Tetragonal Ru6AlSi from first principles

Ru6AlSi was derived from Fe6AlSi (P4/mmm; itself a constructed crystal) by replacing Fe by Ru.

How was it computed?
The geometry is from r2SCAN (our DFT code, 500 eV cutoff) under symmetry constraints. Values from PBEsol (our DFT code), the machine-learned potential PET-OMat-S and r2SCAN-L (VASP) follow a separate relaxation.

Computing times, on virtual CPUs of a shared AMD EPYC server
Method | k-points | One run
r2SCAN (our DFT code) | 10×10×5 | 44 s on 1 CPU
PBEsol (our DFT code) | 10×10×5 | 40 s on 1 CPU
LAK (VASP) | 10×10×5 | not given
r2SCAN-L (VASP) | 10×10×5 | not given
PET-OMat-S | n/a | under 1 s on 1 CPU
One run is the wall time to compute the 8-atom cell from scratch, at fixed geometry with those k-points, plus any analysis of its bands, orbitals and charges, which differs between methods.

A machine-learned potential finds that this structure, once disturbed, distorts and gains at least 106 meV per atom. r2SCAN-L is an orbital-free form of r2SCAN, which takes the density's Laplacian in place of the kinetic energy density. The density of states is a broadened average over interpolated bands, and can be 20% or more from the value at the Fermi level itself.

Where are the atoms?
The crystal is tetragonal, P4/mmm (No. 123), with a = 3.816 Å, c = 7.411 Å. Its sites are Al 1c (1/2, 1/2, 0); Si 1d (1/2, 1/2, 1/2); Ru 1a (0, 0, 0), 1b (0, 0, 1/2), 4i (0, 1/2, 0.257).

What does the calculation predict?
Property | r2SCAN | PBEsol | PET-OMat-S | r2SCAN-L
Formation energy (eV/atom) | 0.032 | 0.026 | 0.018 | 0.043
Volume per atom (Å³) | 13.49 | 13.35 | 13.80 | 13.72
Bulk modulus (GPa) | n/a | n/a | 231 | n/a
Density of states at E_F (states/eV per atom) | 1.54 | 1.59 | n/a | 1.67
Highest phonon at Γ (cm⁻¹) | n/a | 302 | 294 | n/a

It has no band gap in r2SCAN, and the states at the Fermi level are mainly Ru d. LDA in the program VASP has no result, as it relaxes the parent to another structure. The hybrid HSE06 in our DFT code has no result, as it relaxes the crystal to another structure.

What is known of its stability?
At 0 K, r2SCAN finds a vibration that is very soft or unstable. In r2SCAN it is unstable against its elements.